Relaxed structures: Fm-3m NaCl(100) on Pca21 Bi2MoO6(100)

6 cells of NaCl(100) on 1 of Bi2MoO6(100), with [001] along [001]; the film is strained by −1.4% and −2.8% in the plane and +1.1% along its normal. The learned potential PET-MAD placed the film on the substrate, for up to three pairs of terminations. DFT then relaxed up to 6 Å on each side of the interface, with the rest of the substrate held and the rest of the film rigid, and the same atoms of each slab alone.

The interface (28 Bi, 42 Cl, 14 Mo, 42 Na and 84 O atoms), relaxed in r2SCAN+rVV10:
210
Lattice="5.4732 0 0 0 16.1837 0 0 0 51.2" pbc="T T F"
O 1.624 3.781 6.638
O 3.43 8.178 6.745
O 3.705 16.052 6.836
O 3.981 12.137 7.017
O 3.804 5.355 7.347
O 0.824 13.597 7.319
Bi 5.026 7.144 7.477
Bi 5.065 1.064 7.881
Mo 2.658 4.096 7.949
O 0.509 10.443 7.905
Mo 5.419 12.181 7.969
Bi 2.826 14.689 8.167
O 3.338 2.436 8.346
Bi 2.803 9.565 8.252
O 1.557 4.737 9.184
O 1.487 16.095 9.169
O 4.358 8.046 9.298
O 1.954 12.257 9.278
O 1.628 8.136 9.39
O 4.222 16.116 9.487
O 4.722 12.564 9.597
O 4.208 4.489 9.835
O 0.53 2.418 10.204
O 3.418 10.359 10.49
Bi 2.562 1.271 10.565
Bi 0.109 9.263 10.702
Mo 0.1 4.115 10.834
Bi 2.722 6.794 10.832
Mo 2.841 12.104 10.777
Bi 5.439 14.885 10.947
O 0.62 5.869 11.249
O 3.192 13.905 11.155
O 2.038 3.732 11.919
O 1.507 11.815 11.903
O 1.528 0.029 12.061
O 4.361 8.111 12.084
O 4.282 0.02 12.201
O 1.613 8.12 12.19
O 4.769 3.781 12.389
O 4.203 11.854 12.486
O 0.512 13.889 13.147
O 3.339 5.826 13.217
Bi 0.076 6.828 13.424
Bi 2.755 14.916 13.406
Mo 2.839 4.055 13.472
Bi 0.018 1.268 13.633
Bi 2.813 9.356 13.614
Mo 0.102 12.129 13.567
O 0.602 10.358 13.822
O 3.249 2.294 13.891
O 1.467 4.33 14.552
O 2.032 12.403 14.649
O 4.35 8.064 14.848
O 1.545 16.163 14.837
O 1.613 8.064 14.927
O 4.282 16.163 14.938
O 4.769 12.403 15.127
O 4.203 4.33 15.223
O 0.512 2.294 15.885
O 3.339 10.358 15.954
Bi 2.755 1.268 16.143
Bi 0.076 9.356 16.161
Mo 2.839 12.129 16.209
Mo 0.102 4.055 16.304
Bi 2.813 6.828 16.352
Bi 0.018 14.916 16.37
O 0.602 5.826 16.559
O 3.249 13.889 16.628
O 1.467 11.854 17.289
O 2.032 3.781 17.386
O 1.545 0.02 17.574
O 4.35 8.12 17.586
O 4.282 0.02 17.676
O 1.613 8.12 17.664
O 4.769 3.781 17.864
O 4.203 11.854 17.961
O 0.512 13.889 18.622
O 3.339 5.826 18.691
Mo 2.839 4.055 18.946
Bi 0.076 6.828 18.898
Bi 2.755 14.916 18.88
Mo 0.102 12.129 19.041
Bi 0.018 1.268 19.107
Bi 2.813 9.356 19.089
O 0.602 10.358 19.296
O 3.249 2.294 19.366
O 1.467 4.33 20.027
O 2.032 12.403 20.123
O 1.524 16.128 20.308
O 1.636 8.029 20.386
O 4.35 7.979 20.384
O 4.274 16.129 20.457
O 4.765 12.468 20.581
O 4.27 4.394 20.677
O 0.539 2.237 21.25
O 3.336 10.304 21.184
Bi 2.668 1.312 21.575
Bi 0.007 9.41 21.646
Mo 2.868 12.054 21.663
Mo 0.074 3.971 21.838
Bi 2.88 6.94 21.816
Bi 5.341 14.926 21.909
O 3.258 13.778 22.287
O 0.591 5.665 22.444
O 1.634 11.573 22.795
O 1.928 3.456 22.936
O 1.51 0.086 23.091
O 1.483 8.226 23.062
O 4.201 8.249 23.128
O 4.448 11.46 23.069
O 4.592 3.4 23.166
O 4.282 0.008 23.392
O 0.678 13.577 24.197
O 3.607 5.463 24.332
Bi 0.186 1.228 24.518
Mo 2.619 4.021 24.511
Bi 2.724 9.325 24.491
Mo 5.277 12.025 24.539
Bi 0.379 6.781 24.565
Bi 2.498 14.874 24.583
O 0.575 10.573 25.23
O 1.128 4.672 25.282
O 3.183 2.577 25.353
O 2.197 7.629 25.493
O 3.901 12.466 25.495
O 1.005 15.912 25.658
Cl 3.398 15.403 27.548
Na 3.106 1.974 27.645
Cl 0.087 7.299 27.627
Na 0.467 10.045 27.591
Cl 3.2 9.991 27.604
Cl 0.365 1.986 27.696
Na 0.4 4.617 27.668
Na 2.856 7.286 27.659
Na 3.409 12.681 27.745
Cl 0.698 12.764 27.682
Cl 3.139 4.656 27.798
Na 0.615 15.454 27.796
Cl 0.43 10.018 30.432
Cl 3.148 1.905 30.475
Na 0.41 1.952 30.494
Cl 0.402 4.637 30.509
Na 3.139 4.626 30.514
Na 0.325 7.319 30.486
Cl 3.066 7.338 30.491
Na 3.167 10.011 30.467
Na 0.514 12.712 30.486
Cl 3.249 12.718 30.494
Cl 0.491 15.418 30.512
Na 3.232 15.414 30.487
Cl 0.429 1.929 33.296
Na 3.165 1.929 33.296
Na 0.429 4.626 33.296
Cl 3.165 4.626 33.296
Cl 0.429 7.324 33.296
Na 3.165 7.324 33.296
Na 0.429 10.021 33.296
Cl 3.165 10.021 33.296
Cl 0.429 12.718 33.296
Na 3.165 12.718 33.296
Na 0.429 15.415 33.296
Cl 3.165 15.415 33.296
Na 0.429 1.929 36.101
Cl 3.165 1.929 36.101
Cl 0.429 4.626 36.101
Na 3.165 4.626 36.101
Na 0.429 7.324 36.101
Cl 3.165 7.324 36.101
Cl 0.429 10.021 36.101
Na 3.165 10.021 36.101
Na 0.429 12.718 36.101
Cl 3.165 12.718 36.101
Cl 0.429 15.415 36.101
Na 3.165 15.415 36.101
Cl 0.429 1.929 38.906
Na 3.165 1.929 38.906
Na 0.429 4.626 38.906
Cl 3.165 4.626 38.906
Cl 0.429 7.324 38.906
Na 3.165 7.324 38.906
Na 0.429 10.021 38.906
Cl 3.165 10.021 38.906
Cl 0.429 12.718 38.906
Na 3.165 12.718 38.906
Na 0.429 15.415 38.906
Cl 3.165 15.415 38.906
Na 0.441 1.935 41.727
Cl 3.171 1.931 41.696
Cl 0.434 4.629 41.696
Na 3.177 4.633 41.727
Na 0.441 7.33 41.727
Cl 3.171 7.326 41.696
Cl 0.434 10.023 41.696
Na 3.177 10.027 41.727
Na 0.441 12.725 41.727
Cl 3.171 12.721 41.696
Cl 0.434 15.418 41.696
Na 3.177 15.422 41.727
Na 3.171 1.932 44.456
Na 0.434 4.629 44.456
Na 3.171 7.326 44.456
Na 0.434 10.024 44.456
Na 3.171 12.721 44.456
Na 0.434 15.418 44.456
Cl 0.434 1.93 44.57
Cl 3.171 4.628 44.57
Cl 0.434 7.325 44.57
Cl 3.171 10.022 44.57
Cl 0.434 12.72 44.57
Cl 3.171 15.417 44.57

The strained slab of Fm-3m NaCl(100) alone (42 Cl and 42 Na atoms), relaxed in r2SCAN+rVV10:
84
Lattice="5.4732 0 0 0 16.1837 0 0 0 30.24" pbc="T T F"
Cl 0.424 1.932 6.658
Cl 3.16 4.63 6.655
Cl 0.425 7.327 6.656
Cl 3.162 10.024 6.657
Cl 0.424 12.722 6.656
Cl 3.162 15.419 6.656
Na 3.161 1.932 6.773
Na 0.423 4.628 6.773
Na 3.162 7.328 6.773
Na 0.425 10.024 6.771
Na 3.16 12.724 6.773
Na 0.425 15.42 6.77
Na 0.422 1.931 9.487
Cl 3.159 1.931 9.522
Cl 0.423 4.628 9.521
Na 3.162 4.628 9.484
Na 0.425 7.324 9.482
Cl 3.161 7.326 9.523
Cl 0.425 10.023 9.523
Na 3.161 10.023 9.488
Na 0.422 12.721 9.484
Cl 3.159 12.72 9.523
Cl 0.424 15.417 9.522
Na 3.162 15.418 9.48
Cl 0.419 1.929 12.311
Na 3.156 1.929 12.311
Na 0.419 4.626 12.311
Cl 3.156 4.626 12.311
Cl 0.419 7.323 12.311
Na 3.156 7.323 12.311
Na 0.419 10.02 12.311
Cl 3.156 10.02 12.311
Cl 0.419 12.718 12.311
Na 3.156 12.718 12.311
Na 0.419 15.415 12.311
Cl 3.156 15.415 12.311
Na 0.419 1.929 15.116
Cl 3.156 1.929 15.116
Cl 0.419 4.626 15.116
Na 3.156 4.626 15.116
Na 0.419 7.323 15.116
Cl 3.156 7.323 15.116
Cl 0.419 10.02 15.116
Na 3.156 10.02 15.116
Na 0.419 12.718 15.116
Cl 3.156 12.718 15.116
Cl 0.419 15.415 15.116
Na 3.156 15.415 15.116
Cl 0.419 1.929 17.921
Na 3.156 1.929 17.921
Na 0.419 4.626 17.921
Cl 3.156 4.626 17.921
Cl 0.419 7.323 17.921
Na 3.156 7.323 17.921
Na 0.419 10.02 17.921
Cl 3.156 10.02 17.921
Cl 0.419 12.718 17.921
Na 3.156 12.718 17.921
Na 0.419 15.415 17.921
Cl 3.156 15.415 17.921
Na 0.431 1.935 20.743
Cl 3.161 1.931 20.712
Cl 0.425 4.628 20.712
Na 3.168 4.632 20.743
Na 0.431 7.329 20.743
Cl 3.161 7.325 20.712
Cl 0.425 10.023 20.712
Na 3.168 10.027 20.743
Na 0.431 12.724 20.743
Cl 3.161 12.72 20.712
Cl 0.425 15.417 20.712
Na 3.168 15.421 20.743
Na 3.161 1.931 23.471
Na 0.425 4.628 23.471
Na 3.161 7.326 23.471
Na 0.425 10.023 23.471
Na 3.161 12.72 23.471
Na 0.425 15.418 23.471
Cl 0.425 1.93 23.585
Cl 3.161 4.627 23.585
Cl 0.425 7.325 23.585
Cl 3.161 10.022 23.585
Cl 0.425 12.719 23.585
Cl 3.161 15.416 23.585

The interface (28 Bi, 42 Cl, 14 Mo, 42 Na and 84 O atoms), relaxed in r2SCAN+rVV10:
210
Lattice="5.4732 0 0 0 16.1837 0 0 0 51.2" pbc="T T F"
O 1.388 3.936 6.664
O 3.586 8.004 6.745
O 0.902 16.088 6.777
O 3.848 11.896 7.127
O 0.733 13.335 7.081
O 3.807 5.182 7.358
Bi 5.079 6.893 7.572
Bi 2.241 14.816 7.644
Mo 2.512 4.048 7.944
Mo 5.298 12.094 8.031
Bi 0.128 1.257 8.235
Bi 2.868 9.384 8.239
O 0.443 10.417 8.207
O 2.944 2.338 8.281
O 1.526 4.748 9.264
O 4.346 7.994 9.325
O 1.915 12.646 9.282
O 1.549 16.076 9.346
O 1.623 8.059 9.444
O 4.31 16.15 9.401
O 4.697 12.695 9.607
O 4.221 4.329 9.822
O 0.606 2.365 10.323
O 3.387 10.49 10.318
Bi 2.805 1.182 10.663
Bi 0.122 9.237 10.702
Mo 2.813 12.214 10.731
Mo 0.114 4.093 10.86
Bi 2.712 6.739 10.901
Bi 5.445 14.879 10.931
O 0.563 5.871 11.277
O 3.238 13.934 11.274
O 1.498 11.825 11.849
O 2.051 3.772 11.938
O 1.563 0.031 12.101
O 4.346 8.113 12.104
O 4.282 0.02 12.223
O 1.613 8.12 12.212
O 4.769 3.781 12.411
O 4.203 11.854 12.508
O 3.339 5.826 13.239
O 0.512 13.889 13.169
Bi 0.076 6.828 13.446
Bi 2.755 14.916 13.428
Mo 2.839 4.055 13.494
Bi 2.813 9.356 13.636
Mo 0.102 12.129 13.589
Bi 0.018 1.268 13.655
O 0.602 10.358 13.843
O 3.249 2.294 13.913
O 1.467 4.33 14.574
O 2.032 12.403 14.671
O 1.613 8.064 14.949
O 4.35 8.064 14.87
O 1.545 16.163 14.859
O 4.282 16.163 14.96
O 4.769 12.403 15.149
O 4.203 4.33 15.245
O 0.512 2.294 15.906
O 3.339 10.358 15.976
Bi 2.755 1.268 16.165
Bi 0.076 9.356 16.183
Mo 2.839 12.129 16.231
Mo 0.102 4.055 16.326
Bi 2.813 6.828 16.373
Bi 0.018 14.916 16.392
O 0.602 5.826 16.581
O 3.249 13.889 16.65
O 1.467 11.854 17.311
O 2.032 3.781 17.408
O 1.545 0.02 17.596
O 4.35 8.12 17.608
O 4.282 0.02 17.698
O 1.613 8.12 17.686
O 4.769 3.781 17.886
O 4.203 11.854 17.983
O 0.512 13.889 18.643
O 3.339 5.826 18.713
Bi 0.076 6.828 18.92
Bi 2.755 14.916 18.902
Mo 2.839 4.055 18.968
Bi 0.018 1.268 19.129
Bi 2.813 9.356 19.111
Mo 0.102 12.129 19.063
O 0.602 10.358 19.318
O 3.249 2.294 19.387
O 1.467 4.33 20.048
O 2.032 12.403 20.145
O 1.623 8.023 20.397
O 4.336 7.985 20.414
O 1.521 16.096 20.398
O 4.295 16.129 20.422
O 4.749 12.462 20.593
O 4.231 4.399 20.7
O 3.301 10.284 21.238
O 0.444 2.248 21.28
Bi 2.693 1.285 21.665
Bi 5.448 9.406 21.673
Mo 2.87 12.052 21.696
Mo 0.059 3.975 21.825
Bi 2.827 6.91 21.832
Bi 0.054 15.01 21.867
O 0.619 5.72 22.328
O 3.273 13.769 22.39
O 1.628 11.603 22.823
O 1.942 3.503 22.889
O 4.179 0.117 23.086
O 1.497 8.21 23.065
O 4.444 11.453 23.066
O 1.464 0.081 23.209
O 4.623 3.537 23.242
O 4.257 8.187 23.256
O 0.51 13.565 24.31
O 3.286 5.511 24.444
Bi 0.222 6.806 24.389
Bi 2.918 14.895 24.427
Mo 2.527 3.922 24.535
Bi 2.528 9.421 24.618
Mo 5.158 12.04 24.593
Bi 5.26 1.294 24.669
O 3.253 2.377 25.214
O 0.541 10.57 25.234
O 1.003 4.23 25.33
O 3.672 12.471 25.425
O 1.748 7.829 25.606
O 4.536 15.807 25.592
Na 0.253 9.757 27.537
Cl 0.195 1.732 27.621
Na 2.927 1.689 27.565
Na 0.181 4.394 27.62
Cl 5.263 7.038 27.646
Na 2.572 7.071 27.606
Cl 2.997 9.841 27.591
Na 5.288 15.159 27.645
Cl 2.927 4.392 27.729
Cl 0.208 12.49 27.725
Na 2.921 12.507 27.671
Cl 2.511 15.163 27.669
Cl 2.823 1.674 30.43
Cl 2.732 7.092 30.449
Na 5.465 7.068 30.448
Cl 0.104 9.763 30.415
Na 0.087 1.687 30.468
Cl 0.092 4.375 30.467
Na 2.829 4.382 30.467
Na 2.842 9.776 30.456
Na 0.095 12.469 30.47
Cl 2.832 12.468 30.475
Na 2.72 15.166 30.463
Cl 5.459 15.179 30.463
Cl 0.059 1.681 33.263
Na 2.796 1.681 33.263
Na 0.059 4.379 33.263
Cl 2.796 4.379 33.263
Cl 0.059 7.076 33.263
Na 2.796 7.076 33.263
Na 0.059 9.773 33.263
Cl 2.796 9.773 33.263
Cl 0.059 12.471 33.263
Na 2.796 12.471 33.263
Na 0.059 15.168 33.263
Cl 2.796 15.168 33.263
Na 0.059 1.681 36.068
Cl 2.796 1.681 36.068
Cl 0.059 4.379 36.068
Na 2.796 4.379 36.068
Na 0.059 7.076 36.068
Cl 2.796 7.076 36.068
Cl 0.059 9.773 36.068
Na 2.796 9.773 36.068
Na 0.059 12.471 36.068
Cl 2.796 12.471 36.068
Cl 0.059 15.168 36.068
Na 2.796 15.168 36.068
Cl 0.059 1.681 38.873
Na 2.796 1.681 38.873
Na 0.059 4.379 38.873
Cl 2.796 4.379 38.873
Cl 0.059 7.076 38.873
Na 2.796 7.076 38.873
Na 0.059 9.773 38.873
Cl 2.796 9.773 38.873
Cl 0.059 12.471 38.873
Na 2.796 12.471 38.873
Na 0.059 15.168 38.873
Cl 2.796 15.168 38.873
Na 0.071 1.688 41.694
Cl 2.801 1.684 41.663
Cl 0.065 4.381 41.663
Na 2.808 4.385 41.694
Na 0.071 7.082 41.694
Cl 2.801 7.079 41.663
Cl 0.065 9.776 41.663
Na 2.808 9.78 41.694
Na 0.071 12.477 41.694
Cl 2.801 12.473 41.663
Cl 0.065 15.17 41.663
Na 2.808 15.174 41.694
Na 2.801 1.684 44.423
Na 0.065 4.381 44.423
Na 2.801 7.079 44.423
Na 0.065 9.776 44.423
Na 2.801 12.473 44.423
Na 0.065 15.171 44.423
Cl 0.065 1.683 44.536
Cl 2.801 4.38 44.536
Cl 0.065 7.077 44.536
Cl 2.801 9.775 44.536
Cl 0.065 12.472 44.536
Cl 2.801 15.169 44.536

The interface (28 Bi, 42 Cl, 14 Mo, 42 Na and 84 O atoms), relaxed in r2SCAN+rVV10:
210
Lattice="5.4732 0 0 0 16.1837 0 0 0 53.76" pbc="T T F"
O 0.641 2.631 6.917
O 3.973 4.407 6.963
Mo 5.419 3.985 7.816
Bi 2.608 1.427 7.853
O 0.845 5.534 8.009
Bi 2.945 6.802 8.047
O 1.353 0.148 8.922
O 2.049 3.17 9.062
O 4.317 8.051 9.124
O 3.936 0.397 9.189
O 1.659 8 9.2
O 4.774 3.413 9.406
O 4.006 11.87 9.571
O 0.697 13.583 9.714
O 3.322 5.587 9.781
Bi 2.605 14.966 10.185
Bi 0.158 6.933 10.401
Bi 5.423 1.206 10.539
Mo 2.899 3.902 10.521
Bi 2.876 9.364 10.522
Mo 5.433 12.153 10.507
O 0.657 10.473 10.665
O 3.328 2.275 11.152
O 1.552 4.372 11.528
O 2 12.529 11.678
O 1.579 16.036 11.749
O 4.366 8.083 11.833
O 1.621 8.087 11.892
O 4.278 16.048 11.894
O 4.264 4.445 12.131
O 4.766 12.605 12.108
O 0.501 2.339 12.846
O 3.389 10.415 12.829
Bi 2.804 1.132 13.138
Bi 0.058 9.381 13.151
Mo 2.824 12.169 13.169
Mo 0.102 4.055 13.297
Bi 2.813 6.828 13.344
Bi 0.018 14.916 13.363
O 0.602 5.826 13.552
O 3.249 13.889 13.621
O 1.467 11.854 14.282
O 2.032 3.781 14.379
O 1.545 0.02 14.567
O 4.35 8.12 14.579
O 4.282 0.02 14.668
O 1.613 8.12 14.657
O 4.769 3.781 14.857
O 4.203 11.854 14.953
O 0.512 13.889 15.614
O 3.339 5.826 15.684
Mo 2.839 4.055 15.939
Bi 0.076 6.828 15.891
Bi 2.755 14.916 15.873
Mo 0.102 12.129 16.034
Bi 0.018 1.268 16.1
Bi 2.813 9.356 16.081
O 0.602 10.358 16.289
O 3.249 2.294 16.358
O 1.467 4.33 17.019
O 2.032 12.403 17.116
O 4.35 8.064 17.316
O 1.545 16.163 17.304
O 1.613 8.064 17.394
O 4.282 16.163 17.406
O 4.769 12.403 17.594
O 4.203 4.33 17.691
O 0.512 2.294 18.352
O 3.339 10.358 18.421
Bi 2.755 1.268 18.61
Bi 0.076 9.356 18.628
Mo 2.839 12.129 18.676
Mo 0.102 4.055 18.771
Bi 2.813 6.828 18.819
Bi 0.018 14.916 18.837
O 0.602 5.826 19.026
O 3.249 13.889 19.096
O 1.467 11.854 19.756
O 2.032 3.781 19.853
O 1.545 0.02 20.041
O 4.282 0.02 20.143
O 1.613 8.12 20.131
O 4.35 8.12 20.053
O 4.769 3.781 20.331
O 4.203 11.854 20.428
O 0.512 13.889 21.089
O 3.339 5.826 21.159
Mo 2.826 4.058 21.418
Bi 0.055 6.854 21.36
Bi 2.696 14.781 21.35
Bi 0.041 1.103 21.549
Bi 2.796 9.378 21.557
Mo 0.072 12.164 21.557
O 3.238 2.335 21.854
O 0.654 10.435 21.884
O 1.506 4.426 22.57
O 1.979 12.652 22.691
O 4.347 8.109 22.807
O 1.512 15.963 22.846
O 1.618 8.106 22.879
O 4.294 15.998 22.948
O 4.684 12.532 23.018
O 4.255 4.366 23.224
O 0.58 2.266 23.57
Bi 2.684 1.161 24.139
O 3.365 10.448 24.055
Mo 0.138 3.879 24.211
Bi 0.137 9.361 24.2
Bi 2.889 6.941 24.299
Mo 2.664 12.112 24.276
Bi 5.384 14.953 24.481
O 0.633 5.56 24.901
O 3.467 13.45 25.12
O 1.238 11.795 25.208
O 2.032 3.347 25.36
O 1.197 0.346 25.523
O 4.388 8.01 25.505
O 1.579 8.044 25.592
O 4.074 0.11 25.727
O 4.778 3.172 25.675
O 3.581 5.524 26.574
Bi 0.204 6.794 26.648
Bi 5.308 1.34 26.856
Mo 2.705 3.992 26.889
O 1.262 4.482 27.738
O 3.401 2.635 27.807
Cl 0.946 7.723 29.835
Cl 3.828 15.821 29.754
Na 1 10.439 29.919
Cl 3.736 10.408 29.89
Cl 1.024 13.112 29.914
Na 3.759 13.108 29.871
Na 0.962 4.933 29.994
Cl 3.717 5.087 30.011
Cl 0.916 2.222 30.107
Na 3.643 2.356 30.068
Na 3.667 7.748 30.062
Na 1.097 15.753 30.107
Na 0.968 7.712 32.749
Cl 0.989 10.399 32.744
Na 3.726 10.433 32.727
Na 1 13.088 32.739
Cl 3.738 13.124 32.729
Na 3.761 15.808 32.727
Na 0.963 2.316 32.824
Cl 3.701 2.312 32.819
Cl 0.976 5.025 32.788
Na 3.713 5.021 32.781
Cl 3.706 7.732 32.793
Cl 1.019 15.784 32.814
Cl 0.986 2.32 35.583
Na 3.722 2.32 35.583
Na 0.986 5.017 35.583
Cl 3.722 5.017 35.583
Cl 0.986 7.714 35.583
Na 3.722 7.714 35.583
Na 0.986 10.412 35.583
Cl 3.722 10.412 35.583
Cl 0.986 13.109 35.583
Na 3.722 13.109 35.583
Na 0.986 15.806 35.583
Cl 3.722 15.806 35.583
Na 0.986 2.32 38.388
Cl 3.722 2.32 38.388
Cl 0.986 5.017 38.388
Na 3.722 5.017 38.388
Na 0.986 7.714 38.388
Cl 3.722 7.714 38.388
Cl 0.986 10.412 38.388
Na 3.722 10.412 38.388
Na 0.986 13.109 38.388
Cl 3.722 13.109 38.388
Cl 0.986 15.806 38.388
Na 3.722 15.806 38.388
Cl 0.986 2.32 41.193
Na 3.722 2.32 41.193
Na 0.986 5.017 41.193
Cl 3.722 5.017 41.193
Cl 0.986 7.714 41.193
Na 3.722 7.714 41.193
Na 0.986 10.412 41.193
Cl 3.722 10.412 41.193
Cl 0.986 13.109 41.193
Na 3.722 13.109 41.193
Na 0.986 15.806 41.193
Cl 3.722 15.806 41.193
Na 0.998 2.326 44.015
Cl 3.727 2.322 43.984
Cl 0.991 5.019 43.984
Na 3.734 5.023 44.015
Na 0.998 7.721 44.015
Cl 3.727 7.717 43.984
Cl 0.991 10.414 43.984
Na 3.734 10.418 44.015
Na 0.998 13.115 44.015
Cl 3.727 13.111 43.984
Cl 0.991 15.809 43.984
Na 3.734 15.812 44.015
Na 3.728 2.322 46.743
Na 0.991 5.02 46.743
Na 3.728 7.717 46.743
Na 0.991 10.414 46.743
Na 3.728 13.111 46.743
Na 0.991 15.809 46.743
Cl 0.991 2.321 46.857
Cl 3.728 5.018 46.857
Cl 0.991 7.716 46.857
Cl 3.728 10.413 46.857
Cl 0.991 13.11 46.857
Cl 3.728 15.807 46.857
